Relaxed point defects in Ca2Ta2O7 (Fd-3m)

Each is one defect in a periodic cell, named by the atoms that it adds and removes. Nearby atoms may have rearranged, and its site needn't be the most stable one. Unless it was free, the lattice is the bulk crystal's, which may come from another functional.

One interstitial P atom (Ca16O56PTa16, charge +3), loosely relaxed in r2SCAN:
89
Lattice="0 10.4317 0 -10.4317 0 0 0 0 10.4317" pbc="T T T"
Ca -10.422 0.008 0
Ca -2.513 7.917 0.086
O -1.49 4.009 0.699
O -6.421 8.94 0.698
O -4.139 3.122 1.114
O -7.308 6.292 1.114
O -9.153 1.278 1.316
O -1.908 1.359 1.317
O -0.719 6.571 1.332
O -9.071 8.523 1.316
O -3.86 9.712 1.332
O -5.985 1.074 1.367
O -9.356 4.447 1.366
O -1.261 9.17 1.932
O -6.811 3.619 1.995
O -3.951 6.48 1.958
P -5.044 5.386 2.234
Ta -5.331 2.403 2.514
Ta -8.027 5.1 2.514
Ta -2.553 0.071 2.626
Ta -10.36 7.878 2.625
Ca -7.913 0.005 2.658
Ca -10.426 2.518 2.657
Ca -2.149 5.255 2.763
Ca -5.175 8.282 2.763
O -3.88 1.386 3.34
O -9.044 6.551 3.34
O -4.476 4.271 3.412
O -6.159 5.955 3.411
O -1.262 0.738 3.933
O -1.232 7.152 3.948
O -9.693 9.169 3.933
O -3.279 9.198 3.948
O -6.455 1.892 4.015
O -1.184 3.852 4.024
O -8.539 3.976 4.015
O -6.579 9.247 4.024
O -9.093 1.338 4.524
O -3.842 6.588 4.616
Ta -5.146 5.285 5.228
Ta -2.546 7.885 5.236
Ta -10.398 0.033 5.252
Ca -5.235 0.083 5.318
Ca -2.476 2.525 5.293
Ta -7.808 2.623 5.274
Ca -10.348 5.196 5.318
Ca -7.906 7.954 5.293
O -6.457 3.975 5.776
O -1.256 9.175 5.98
O -3.838 4.467 6.324
O -5.964 6.594 6.323
O -0.678 1.336 6.535
O -1.876 6.547 6.548
O -3.883 8.554 6.548
O -9.095 9.752 6.536
O -3.855 1.299 6.556
O -7.094 1.354 6.601
O -9.077 3.337 6.6
O -9.132 6.577 6.555
O -1.273 3.921 7.129
O -6.51 9.159 7.129
Ca -5.221 2.484 7.84
Ca -7.948 5.211 7.841
Ta -2.598 5.202 7.754
Ta -5.229 7.833 7.754
Ca -0.002 7.867 7.841
Ca -2.565 10.428 7.841
Ta -7.829 0.006 7.876
Ta -10.425 2.602 7.876
O -4.044 6.387 8.387
O -9.123 1.308 8.589
O -6.623 3.808 9.014
O -3.374 3.853 9.015
O -6.578 7.057 9.015
O -1.313 1.898 9.134
O -8.534 9.118 9.134
O -6.498 0.653 9.179
O -9.778 3.933 9.179
O -1.456 5.954 9.165
O -4.477 8.975 9.165
O -1.326 9.105 9.198
O -3.888 1.181 9.692
O -9.249 6.542 9.692
Ca -5.297 5.135 9.984
Ca -7.886 2.543 10.416
Ta -2.664 2.619 10.403
Ta -0.111 5.269 10.385
Ta -7.812 7.768 10.403
Ta -5.162 10.319 10.385

One interstitial P atom (Ca16O56PTa16, charge -2, atomic moments summing to 0.7 μB), loosely relaxed in r2SCAN:
89
Lattice="0 10.4317 0 -10.4317 0 0 0 0 10.4317" pbc="T T T"
Ta -5.192 0.052 0.008
Ta -10.379 5.239 0.006
Ca -0.029 10.4 0.031
O -1.298 3.912 0.722
O -6.518 9.131 0.724
O -9.145 1.283 1.26
O -5.828 1.257 1.339
O -1.849 1.262 1.258
O -3.866 3.12 1.264
O -9.174 4.599 1.335
O -0.801 6.544 1.277
O -7.311 6.557 1.256
O -9.168 8.58 1.259
O -3.885 9.63 1.278
O -4.107 6.323 1.499
O -6.934 3.495 1.797
O -1.321 9.108 1.904
P -5.095 5.336 2.491
Ca -7.775 0.124 2.595
Ta -2.615 0.051 2.584
Ca -10.305 2.653 2.595
Ta -5.246 2.817 2.64
Ta -7.614 5.183 2.638
Ca -2.278 5.199 2.612
Ta -10.381 7.814 2.584
Ca -5.224 8.154 2.618
O -3.943 1.257 3.224
O -9.174 6.484 3.22
O -1.311 0.7 3.916
O -6.531 1.859 3.923
O -8.572 3.898 3.921
O -1.219 3.882 3.938
O -1.3 7.099 3.91
O -9.73 9.117 3.917
O -3.329 9.131 3.909
O -6.545 9.212 3.94
O -4.409 3.495 4.331
O -6.938 6.021 4.329
O -9.126 1.303 4.491
O -3.87 6.564 4.709
Ta -5.248 5.185 5.007
Ta -10.417 0.011 5.202
Ca -5.204 0.124 5.173
Ta -7.787 2.644 5.177
Ca -10.308 5.228 5.168
Ta -2.576 7.854 5.211
Ca -2.52 2.56 5.258
Ca -7.867 7.911 5.261
O -6.533 3.9 5.964
O -1.276 9.154 5.958
O -7.1 1.305 6.517
O -3.868 1.284 6.54
O -0.686 1.319 6.503
O -9.128 3.331 6.515
O -9.149 6.563 6.537
O -9.111 9.745 6.504
O -3.948 4.602 6.568
O -5.832 6.488 6.565
O -1.849 6.564 6.56
O -3.866 8.583 6.56
O -1.314 3.906 7.121
O -6.523 9.121 7.121
Ca -5.201 2.657 7.697
Ca -7.779 5.229 7.696
Ta -7.81 0.014 7.81
Ta -10.419 2.621 7.808
Ta -2.616 5.239 7.773
Ta -5.191 7.817 7.772
Ca -0.03 7.795 7.852
Ca -2.636 10.401 7.854
O -9.111 1.321 8.508
O -3.887 6.546 8.625
O -6.548 3.886 9.038
O -6.525 0.702 9.137
O -1.277 1.867 9.1
O -9.73 3.908 9.133
O -3.332 3.913 9.124
O -1.323 5.917 9.146
O -6.519 7.102 9.122
O -4.513 9.11 9.146
O -8.564 9.155 9.101
O -1.342 9.089 9.167
O -3.867 1.264 9.674
O -9.168 6.565 9.672
Ca -5.231 5.208 10.103
Ca -7.87 2.565 10.341
Ta -2.576 2.612 10.4
Ca -2.593 7.837 10.417
Ta -7.819 7.856 10.4

One interstitial P atom (Ca16O56PTa16, atomic moments summing to 0.6 μB), loosely relaxed in r2SCAN:
89
Lattice="0 10.4317 0 -10.4317 0 0 0 0 10.4317" pbc="T T T"
Ca -0.052 0.023 0.002
Ta -2.674 2.693 0.109
O -1.498 4.245 0.447
O -6.508 9.115 0.671
O -2.064 1.021 1.004
O -4.247 3.331 1.109
O -9.022 1.233 1.218
O -5.994 1.26 1.238
O -3.933 6.555 1.234
O -0.724 6.656 1.242
O -7.109 6.522 1.28
O -9.106 8.542 1.287
O -3.953 9.677 1.317
O -9.249 4.616 1.397
O -6.749 3.842 1.922
O -1.311 9.214 1.999
Ca -2.59 5.471 2.506
Ca -7.737 10.303 2.494
Ta -5.391 2.583 2.562
P -1.902 2.593 2.573
Ca -9.678 2.656 2.638
Ta -7.827 5.336 2.647
Ca -5.173 7.871 2.591
Ta -0.014 7.927 2.587
Ta -2.676 0.132 2.674
O -4.254 1.12 3.307
O -9.121 6.611 3.35
O -1.376 3.696 3.677
O -6.739 1.939 3.833
O -4.543 3.851 3.831
O -6.475 5.931 3.889
O -1.284 7.081 3.868
O -6.525 9.088 3.905
O -3.346 9.073 3.895
O -9.699 9.203 3.903
O -8.535 4.056 4.04
O -1.496 0.465 4.223
O -3.861 6.472 4.44
O -9.246 1.413 4.598
Ta -5.126 5.182 5.168
Ca -10.405 5.271 5.25
Ca -7.826 7.837 5.222
Ta -2.57 7.845 5.194
Ca -5.228 10.367 5.214
Ta -7.828 2.664 5.315
Ta -10.425 10.423 5.278
Ca -2.586 2.524 5.455
O -6.472 3.904 5.918
O -1.231 8.997 6.008
O -1.928 6.428 6.41
O -7.109 1.298 6.505
O -3.933 1.251 6.534
O -3.857 4.455 6.451
O -9.142 6.505 6.49
O -5.87 6.491 6.474
O -3.893 8.512 6.494
O -9.101 9.676 6.536
O -0.723 1.261 6.636
O -9.118 3.371 6.596
O -1.283 3.885 7.058
O -6.507 9.108 7.084
Ca -5.176 2.606 7.847
Ca -7.826 5.235 7.823
Ta -2.566 5.214 7.828
Ca -10.403 7.847 7.83
Ta -5.203 7.795 7.777
Ta -7.799 10.415 7.82
Ta -0.013 2.607 7.908
Ca -2.625 10.407 7.863
O -9.104 1.305 8.52
O -3.895 6.508 8.491
O -1.227 6.027 8.975
O -6.508 0.682 9.097
O -6.522 3.919 9.074
O -3.345 3.911 9.053
O -6.506 7.108 9.093
O -8.52 9.131 9.114
O -4.48 9.109 9.092
O -1.286 9.145 9.125
O -1.305 2.021 9.2
O -9.698 3.921 9.186
O -3.953 1.336 9.665
O -9.1 6.555 9.662
Ca -7.738 2.507 10.286
Ca -5.224 5.236 10.345
Ta -10.424 5.296 10.408
Ta -7.799 7.841 10.399
Ca -2.621 7.895 10.401
Ta -5.134 10.428 10.41

One interstitial P atom (Ca16O56PTa16, charge +2, atomic moments summing to 0.6 μB), loosely relaxed in r2SCAN:
89
Lattice="0 10.4317 0 -10.4317 0 0 0 0 10.4317" pbc="T T T"
Ta -7.806 7.8 0.035
Ta -5.208 10.417 0.031
Ca -7.26 2.721 0.102
Ca -0.101 9.767 0.102
O -1.312 3.922 0.701
O -6.513 9.125 0.752
O -8.825 1.017 0.959
O -9.086 4.515 1.245
O -1.919 1.283 1.265
O -3.899 3.317 1.331
O -7.097 6.487 1.299
O -3.918 6.52 1.334
O -0.697 6.511 1.323
O -3.88 9.717 1.293
O -5.853 1.295 1.373
O -9.097 8.448 1.401
O -6.467 3.895 1.948
O -1.284 9.075 1.965
Ta -7.813 5.176 2.596
Ca -2.615 5.214 2.596
Ta -2.572 10.427 2.59
Ta -5.13 2.602 2.685
Ca -0.058 2.656 2.708
Ta -0.001 7.72 2.692
Ca -5.195 7.794 2.653
Ca -7.734 10.317 2.692
O -3.846 1.309 3.362
O -9.137 6.438 3.367
O -8.542 3.834 3.839
O -1.241 0.724 3.855
O -1.3 3.904 3.898
O -6.539 5.921 3.908
O -3.319 9.144 3.906
O -6.463 1.866 3.966
O -4.475 3.926 3.961
O -1.324 7.074 3.964
O -9.689 9.062 3.978
O -6.491 9.095 3.963
O -9.086 1.254 4.434
O -3.945 6.546 4.515
Ta -7.817 2.585 5.195
Ca -2.655 2.635 5.2
Ta -5.245 5.243 5.23
Ca -0.029 5.253 5.199
Ca -7.816 7.759 5.206
Ta -2.651 7.852 5.223
Ta -10.419 10.415 5.195
Ca -5.16 10.427 5.203
O -6.556 3.926 5.891
O -1.325 9.156 5.891
O -0.722 1.356 6.443
O -9.184 3.332 6.426
O -3.931 1.333 6.504
O -9.161 6.534 6.502
O -5.97 6.573 6.505
O -3.974 8.572 6.504
O -7.232 1.37 6.624
O -3.987 4.555 6.567
O -1.958 6.591 6.566
O -9.209 9.851 6.639
O -1.401 4.009 6.984
O -6.59 9.186 7.178
Ta -0.151 2.761 7.647
Ca -0.087 7.801 7.734
Ca -2.638 0.062 7.822
Ca -5.205 2.677 7.75
Ca -7.884 5.244 7.82
Ta -5.259 7.861 7.81
Ta -7.833 0.006 7.902
Ta -2.68 5.291 7.863
O -3.971 6.577 8.566
O -9.234 1.431 8.79
O -1.447 2.043 8.949
O -9.84 4.072 8.936
O -6.449 4.019 9.067
O -6.547 7.147 9.123
O -1.427 9.039 9.057
O -4.55 9.155 9.119
O -6.556 0.762 9.203
O -3.353 3.976 9.153
O -1.369 5.949 9.151
O -8.569 9.167 9.215
O -3.945 1.327 9.736
O -9.159 6.568 9.745
P -9.736 1.806 10.368
Ta -2.636 2.624 10.412
Ta -0.009 5.219 10.411
Ca -5.185 5.319 10.399
Ca -2.737 7.783 10.386

One interstitial H atom (Ca16HO56Ta16, charge +1), loosely relaxed in r2SCAN:
89
Lattice="0 10.4317 0 -10.4317 0 0 0 0 10.4317" pbc="T T T"
Ta -5.229 0.01 0.009
Ta -7.834 7.838 0.009
H -8.44 0.613 0.615
O -1.286 3.893 0.708
O -6.548 9.156 0.73
O -9.002 1.177 1.179
O -5.927 1.316 1.315
O -1.862 1.288 1.287
O -3.896 3.308 1.316
O -9.113 4.466 1.288
O -7.13 6.528 1.31
O -3.905 6.513 1.32
O -0.701 6.504 1.315
O -9.14 8.533 1.316
O -3.92 9.736 1.309
O -6.514 3.918 1.88
O -1.311 9.122 1.881
Ta -2.613 -0.001 2.61
Ta -5.217 2.613 2.612
Ca -0.018 2.625 2.623
Ta -7.824 5.22 2.609
Ca -2.605 5.212 2.612
Ca -5.2 7.806 2.622
Ta -0.005 7.825 2.612
Ca -7.774 10.383 2.815
O -3.895 1.317 3.307
O -9.141 6.503 3.306
O -1.284 0.709 3.891
O -6.514 1.884 3.918
O -8.533 3.892 3.891
O -4.511 3.918 3.918
O -1.273 3.881 3.882
O -6.528 5.915 3.915
O -1.311 7.12 3.917
O -9.707 9.122 3.918
O -3.308 9.136 3.915
O -6.484 9.091 3.966
O -9.113 1.288 4.469
O -3.921 6.528 4.512
Ta -7.824 2.61 5.22
Ca -2.607 2.612 5.214
Ta -5.217 5.219 5.219
Ca -0.005 5.214 5.214
Ta -2.612 7.824 5.219
Ta -0.003 10.431 5.221
Ca -7.816 7.798 5.251
Ca -5.192 10.423 5.251
O -6.528 3.916 5.915
O -1.309 9.136 5.915
O -7.129 1.31 6.527
O -3.907 1.319 6.514
O -0.701 1.317 6.503
O -9.141 3.308 6.503
O -3.921 4.511 6.528
O -9.146 6.514 6.515
O -5.938 6.525 6.523
O -1.906 6.528 6.528
O -3.918 8.544 6.523
O -9.134 9.736 6.527
O -1.311 3.918 7.118
O -6.53 9.136 7.137
Ta -7.835 0.01 7.837
Ca -5.2 2.624 7.806
Ta -0.005 2.613 7.824
Ca -7.815 5.249 7.798
Ta -2.612 5.219 7.824
Ta -5.225 7.831 7.831
Ca -0.017 7.808 7.807
Ca -2.644 10.421 7.798
O -9.141 1.316 8.533
O -3.918 6.525 8.544
O -1.311 1.884 9.121
O -9.707 3.918 9.121
O -3.309 3.916 9.135
O -6.484 3.966 9.092
O -1.308 5.915 9.135
O -6.53 7.138 9.135
O -4.53 9.136 9.136
O -1.359 9.093 9.092
O -6.549 0.732 9.156
O -8.555 9.156 9.155
O -3.921 1.31 9.735
O -9.134 6.528 9.735
Ta -2.613 2.61 10.43
Ca -7.774 2.811 10.381
Ta -0.002 5.221 10.43
Ca -5.192 5.251 10.423
Ca -2.643 7.798 10.42
Ca -0.207 10.383 10.382

One interstitial H atom (Ca16HO56Ta16, charge -3), loosely relaxed in r2SCAN:
89
Lattice="0 10.4317 0 -10.4317 0 0 0 0 10.4317" pbc="T T T"
Ta -2.631 2.636 0.013
Ta -7.795 7.799 0.013
Ca -2.591 7.843 0.003
Ta -5.221 0.041 0.051
Ta -10.391 5.212 0.05
Ca -0.017 10.398 0.055
O -1.324 3.94 0.731
O -6.49 9.106 0.733
O -0.738 6.584 1.247
O -3.849 9.692 1.249
O -9.143 1.286 1.294
O -1.904 1.331 1.293
O -3.975 3.377 1.318
O -7.053 6.455 1.316
O -3.883 6.547 1.286
O -9.099 8.527 1.293
O -5.824 1.274 1.362
O -9.158 4.608 1.362
O -6.911 3.523 1.696
O -1.257 9.172 1.942
Ca -7.749 0.052 2.592
Ta -2.651 0.053 2.614
Ca -10.382 2.681 2.587
Ca -2.623 5.207 2.618
Ta -10.38 7.779 2.613
Ca -5.22 7.814 2.612
Ta -5.347 2.88 2.706
H -5.533 4.895 2.657
Ta -7.557 5.086 2.705
O -3.942 1.317 3.243
O -9.114 6.488 3.242
O -1.307 0.736 3.922
O -6.49 1.729 3.933
O -8.703 3.94 3.933
O -1.284 3.922 3.898
O -1.307 7.089 3.889
O -9.693 9.121 3.924
O -6.505 9.148 3.898
O -3.343 9.125 3.889
O -4.238 3.726 4.138
O -6.704 6.193 4.132
O -3.948 6.48 4.443
O -9.096 1.332 4.517
Ta -5.311 5.122 5.031
Ta -7.69 2.741 5.09
Ta -10.388 0.042 5.179
Ca -5.194 0.038 5.153
Ca -2.53 2.58 5.23
Ca -10.392 5.234 5.15
Ta -2.617 7.814 5.183
Ca -7.85 7.9 5.227
O -1.309 9.12 5.84
O -6.51 3.923 6.115
O -7.135 1.329 6.512
O -3.904 1.308 6.523
O -0.704 1.287 6.533
O -9.103 3.298 6.511
O -3.955 4.591 6.544
O -9.123 6.525 6.521
O -5.838 6.477 6.544
O -1.904 6.532 6.496
O -3.901 8.528 6.495
O -9.144 9.725 6.533
O -1.312 3.905 7.092
O -6.528 9.118 7.095
Ta -7.797 0.033 7.785
Ta -10.398 2.635 7.784
Ca -5.195 2.663 7.81
Ca -7.766 5.237 7.811
Ta -2.634 5.222 7.792
Ta -5.209 7.799 7.793
Ca -0.004 7.786 7.839
Ca -2.643 10.43 7.843
O -9.156 1.276 8.531
O -3.858 6.573 8.572
O -6.54 0.722 9.147
O -1.328 1.974 9.129
O -9.709 3.891 9.146
O -6.509 3.921 9.135
O -3.342 3.941 9.134
O -1.264 5.898 9.09
O -6.49 7.089 9.134
O -8.459 9.107 9.133
O -1.288 9.141 9.108
O -4.531 9.165 9.09
O -3.911 1.324 9.716
O -9.104 6.521 9.716
Ca -7.886 2.549 10.311
Ca -5.188 5.242 10.405

One interstitial H atom (Ca16HO56Ta16, charge -2, atomic moments summing to 0.8 μB), loosely relaxed in r2SCAN:
89
Lattice="0 10.4317 0 -10.4317 0 0 0 0 10.4317" pbc="T T T"
Ca -10.425 0.009 0.018
Ta -2.646 2.625 0.037
Ta -7.807 7.789 0.034
Ca -2.597 7.838 0.035
Ta -5.234 0.043 0.052
Ta -10.391 5.198 0.051
O -1.31 3.92 0.725
O -6.512 9.12 0.725
O -9.114 1.315 1.315
O -5.919 1.304 1.319
O -1.884 1.304 1.298
O -3.94 3.294 1.333
O -9.129 4.513 1.323
O -7.135 6.494 1.334
O -3.928 6.499 1.287
O -0.723 6.538 1.3
O -9.129 8.55 1.297
O -3.891 9.708 1.296
O -6.578 3.859 1.547
O -1.302 9.13 1.952
Ta -2.642 0.04 2.622
Ca -0.019 2.62 2.606
Ca -2.645 5.184 2.598
Ta -10.395 7.794 2.622
Ca -5.244 7.785 2.594
Ca -7.809 10.407 2.608
Ta -5.374 2.726 2.7
Ta -7.708 5.068 2.692
O -3.925 1.349 3.271
O -9.08 6.51 3.269
H -6.674 3.751 3.699
O -1.303 0.727 3.921
O -6.529 1.613 3.914
O -8.801 3.917 3.922
O -1.35 3.909 3.905
O -4.422 3.958 3.927
O -6.47 6.003 3.919
O -1.273 7.117 3.944
O -9.706 9.128 3.923
O -6.519 9.071 3.905
O -3.315 9.158 3.942
O -9.114 1.32 4.503
O -3.879 6.551 4.531
Ta -7.741 2.686 5.101
Ta -10.391 0.043 5.199
Ca -2.644 2.606 5.183
Ca -0.033 5.205 5.199
Ta -5.165 5.26 5.241
Ca -7.825 7.786 5.184
Ta -2.569 7.863 5.238
Ca -5.229 10.397 5.195
O -1.281 9.152 5.928
O -6.492 3.927 5.971
O -7.149 1.342 6.514
O -3.919 1.286 6.503
O -0.705 1.307 6.524
O -9.087 3.276 6.514
O -3.885 4.523 6.544
O -9.142 6.511 6.508
O -5.912 6.542 6.542
O -1.893 6.545 6.543
O -3.888 8.538 6.542
O -9.127 9.731 6.525
O -1.28 3.934 7.106
O -6.503 9.148 7.104
Ta -7.81 0.025 7.805
Ca -2.596 0.036 7.849
Ta -10.407 2.621 7.808
Ca -5.237 2.597 7.783
Ca -7.83 5.191 7.786
Ca -10.394 7.838 7.847
Ta -2.577 5.231 7.854
Ta -5.203 7.851 7.852
O -3.882 6.55 8.54
O -9.146 1.285 8.559
O -6.522 3.905 9.048
O -6.514 0.725 9.124
O -1.316 1.95 9.123
O -9.705 3.92 9.125
O -3.323 3.936 9.15
O -1.284 5.911 9.145
O -6.5 7.106 9.148
O -8.483 9.116 9.123
O -4.527 9.146 9.142
O -1.296 9.135 9.137
O -3.901 1.296 9.722
O -9.133 6.529 9.728
Ca -7.826 2.603 10.379
Ca -5.238 5.191 10.39

One interstitial H atom (Ca32HO112Ta32, charge -1), loosely relaxed in r2SCAN:
177
Lattice="-10.4317 0 10.4317 0 10.4317 10.4317 -10.4317 10.4317 0" pbc="T T T"
Ca 0.001 0.001 0.001
O -1.909 1.297 1.296
O -3.919 3.31 1.298
O -7.122 6.513 1.298
O -9.134 8.522 1.297
Ca -0.034 2.609 2.609
Ca -2.623 5.213 2.593
Ca -5.218 7.809 2.594
Ca -7.823 10.397 2.609
O -3.919 1.298 3.309
O -9.133 6.513 3.309
O -4.528 3.905 3.904
O -1.378 3.9 3.899
O -6.527 5.903 3.904
O -9.725 9.13 3.898
O -6.532 9.053 3.899
O -11.733 11.139 3.898
O -3.918 6.514 4.495
O -9.108 11.755 4.488
Ca -2.622 2.594 5.212
Ta -5.22 5.211 5.211
Ca -0.045 5.199 5.198
Ca -7.838 7.81 5.212
Ta -13.01 7.854 5.233
Ca -5.233 10.386 5.198
Ta -10.392 10.473 5.192
O -6.526 3.905 5.902
O -11.719 9.145 5.908
O -7.121 1.298 6.512
O -9.133 3.31 6.512
O -3.918 4.497 6.513
O -12.326 6.531 6.53
O -9.145 6.514 6.513
O -5.935 6.513 6.513
O -1.918 6.518 6.517
O -14.333 8.537 6.53
O -3.913 8.514 6.518
O -9.125 9.724 6.506
O -14.35 11.719 6.513
O -11.142 11.737 6.507
O -7.166 11.774 6.5
O -9.09 13.691 6.499
O -6.511 9.136 7.101
O -11.727 14.352 7.101
Ca -5.218 2.594 7.809
Ca -7.837 5.213 7.809
Ca -10.403 7.84 7.84
Ta -5.228 7.82 7.819
Ca -0.004 7.813 7.812
Ca -2.618 10.427 7.812
Ca -13.024 10.46 7.841
Ta -7.82 10.457 7.798
Ta -10.408 13.042 7.799
Ca -5.245 13.029 7.806
Ta -13.043 15.635 7.819
Ca -7.834 15.619 7.806
Ta -13.008 5.235 7.855
Ta -15.629 7.856 7.856
O -9.134 1.298 8.522
O -14.332 6.531 8.537
O -3.913 6.519 8.512
O -9.141 11.722 8.549
O -9.724 3.898 9.131
O -6.531 3.901 9.054
O -11.718 5.908 9.144
O -6.511 7.102 9.136
O -14.956 9.146 9.145
O -11.733 9.131 9.131
O -8.493 9.117 9.116
O -4.513 9.122 9.121
O -1.307 9.124 9.124
O -16.966 11.14 9.131
O -6.509 11.145 9.113
O -11.748 12.37 9.116
O -6.524 14.339 9.134
O -13.761 14.353 9.136
O -9.719 14.354 9.113
O -11.741 16.351 9.121
O -9.125 6.507 9.723
O -14.356 11.738 9.722
O -3.911 11.728 9.722
O -9.135 16.952 9.722
Ca -7.822 2.609 10.396
Ca -5.231 5.199 10.387
Ca -2.619 7.813 10.427
Ca -10.429 10.436 10.438
Ta -5.222 10.424 10.423
Ca -7.83 13.033 10.425
Ta -2.612 13.037 10.425
Ta -10.439 15.642 10.423
Ta -7.826 18.251 10.425
Ta -10.389 5.191 10.474
Ca -13.023 7.841 10.462
Ta -7.819 7.795 10.46
Ta -15.672 10.476 10.475
Ta -13.07 13.046 10.461
O -11.733 3.898 11.139
O -16.965 9.131 11.138
O -6.509 9.114 11.145
O -11.75 14.355 11.144
O -14.35 6.514 11.718
O -11.141 6.508 11.737
O -9.141 8.55 11.722
O -14.357 9.725 11.739
O -3.911 9.724 11.727
O -19.556 11.739 11.738
O -12.315 11.724 11.723
O -9.124 11.74 11.739
O -5.928 11.728 11.728
O -9.135 14.936 11.728
O -14.359 16.936 11.727
O -11.14 16.952 11.727
O -9.108 4.488 11.757
O -7.165 6.5 11.775
O -16.376 11.756 11.757
O -14.366 13.695 11.775
O -16.923 14.374 12.043
O -6.528 14.335 12.325
O -11.741 19.554 12.329
O -11.747 9.118 12.371
Ta -10.405 7.796 13.044
Ca -5.244 7.805 13.03
Ca -7.83 10.426 13.033
Ta -2.612 10.426 13.036
Ta -13.069 10.461 13.045
Ca -10.437 13.033 13.033
Ta -5.223 13.033 13.032
Ca -13.058 15.619 13.031
Ta -7.831 15.64 13.032
Ta -10.438 18.251 13.037
Ta -15.785 13.127 13.129
Ta -18.171 15.515 13.124
O -9.089 6.499 13.696
O -14.366 11.775 13.699
H -17.132 14.158 14.154
O -6.524 9.134 14.338
O -6.528 12.325 14.334
O -11.729 14.339 14.338
O -8.538 14.335 14.335
O -11.736 17.547 14.345
O -13.747 19.56 14.346
O -11.727 7.102 14.352
O -13.762 9.137 14.353
O -9.718 9.113 14.354
O -11.751 11.146 14.355
O -16.924 12.043 14.374
O -19.247 14.373 14.374
O -14.871 14.361 14.359
O -16.936 16.421 14.359
O -9.135 11.728 14.934
O -14.333 16.963 14.957
Ta -18.173 13.121 15.521
Ta -13.043 7.82 15.635
Ca -7.833 7.806 15.618
Ta -10.44 10.424 15.641
Ca -13.058 13.03 15.618
Ta -7.83 13.033 15.64
Ca -10.447 15.644 15.643
Ca -15.651 20.848 15.643
Ta -15.609 15.687 15.688
O -11.741 9.122 16.35
O -16.936 14.361 16.42
O -14.36 11.726 16.935
O -19.569 16.935 16.935
O -9.135 9.724 16.952
O -11.139 11.727 16.952
O -14.332 14.958 16.963
O -16.337 16.963 16.963
O -11.736 14.346 17.547
O -16.949 19.56 17.548
Ta -7.826 10.426 18.251
Ta -10.438 13.037 18.25
O -11.742 12.329 19.553
O -13.748 14.346 19.559
O -16.95 17.546 19.558
O -18.966 19.554 19.553
Ca -15.651 15.644 20.848

One interstitial Fe atom (Ca16FeO56Ta16, charge +2, atomic moments summing to 3.8 μB), loosely relaxed in r2SCAN:
89
Lattice="0 10.4317 0 -10.4317 0 0 0 0 10.4317" pbc="T T T"
Ta -7.764 7.807 0.054
O -1.303 3.954 0.685
O -6.495 9.163 0.721
O -9.127 1.307 1.284
O -5.935 1.348 1.282
O -1.883 1.339 1.298
O -3.908 3.296 1.282
O -9.153 4.482 1.294
O -0.704 6.542 1.269
O -9.121 8.533 1.312
O -3.905 9.778 1.293
O -4.024 6.4 1.408
O -7.119 6.554 1.413
O -6.497 4.001 1.918
O -1.324 9.15 1.872
Fe -5.154 5.496 2.524
Ca -7.884 0.026 2.63
Ta -2.588 0.068 2.602
Ca -10.419 2.544 2.627
Ta -5.211 2.606 2.595
Ca -2.282 5.213 2.553
Ta -0.025 7.883 2.578
Ca -5.186 8.233 2.573
Ta -7.999 5.202 2.65
O -3.898 1.35 3.32
O -9.201 6.515 3.347
O -1.369 7.126 3.843
O -1.292 0.717 3.908
O -6.518 1.932 3.901
O -8.564 3.875 3.921
O -1.257 3.89 3.925
O -4.531 4.007 3.871
O -6.565 5.844 3.95
O -9.743 9.123 3.911
O -6.554 9.19 3.942
O -3.336 9.167 3.884
O -9.127 1.269 4.506
O -4.02 6.556 4.506
Ta -7.836 2.541 5.226
Ca -2.589 2.604 5.226
Ca -7.837 7.833 5.228
Ta -2.664 7.813 5.153
Ta -0.028 10.398 5.24
Ca -5.237 0.025 5.268
Ca -10.426 5.194 5.271
Ta -5.259 5.203 5.376
O -6.525 3.871 5.947
O -1.336 9.116 5.894
O -7.117 1.265 6.513
O -3.895 1.305 6.514
O -0.714 1.3 6.516
O -9.122 3.305 6.517
O -3.898 4.482 6.529
O -9.135 6.529 6.525
O -1.924 6.512 6.459
O -3.926 8.533 6.509
O -9.151 9.703 6.538
O -5.957 6.512 6.584
O -1.281 3.922 7.107
O -6.526 9.117 7.129
Ca -2.587 0.014 7.809
Ca -5.244 2.54 7.8
Ta -10.424 2.592 7.817
Ca -7.882 5.192 7.817
Ta -2.555 5.238 7.792
Ca -10.421 7.848 7.813
Ta -5.191 7.879 7.844
Ta -7.85 10.395 7.848
O -9.127 1.297 8.535
O -3.881 6.537 8.517
O -6.517 0.714 9.108
O -1.297 1.905 9.118
O -9.721 3.921 9.108
O -6.534 3.886 9.075
O -3.295 3.951 9.115
O -1.272 5.965 9.091
O -4.485 9.144 9.144
O -1.319 9.116 9.139
O -6.456 7.12 9.187
O -8.505 9.111 9.156
O -3.907 1.334 9.699
O -9.072 6.51 9.747
Ca -5.155 5.204 10.093
Ca -10.42 0.013 10.409
Ta -5.212 0.065 10.407
Ca -7.834 2.608 10.414
Ta -2.593 2.641 10.411
Ta -10.411 5.24 10.379
Ca -2.587 7.871 10.406
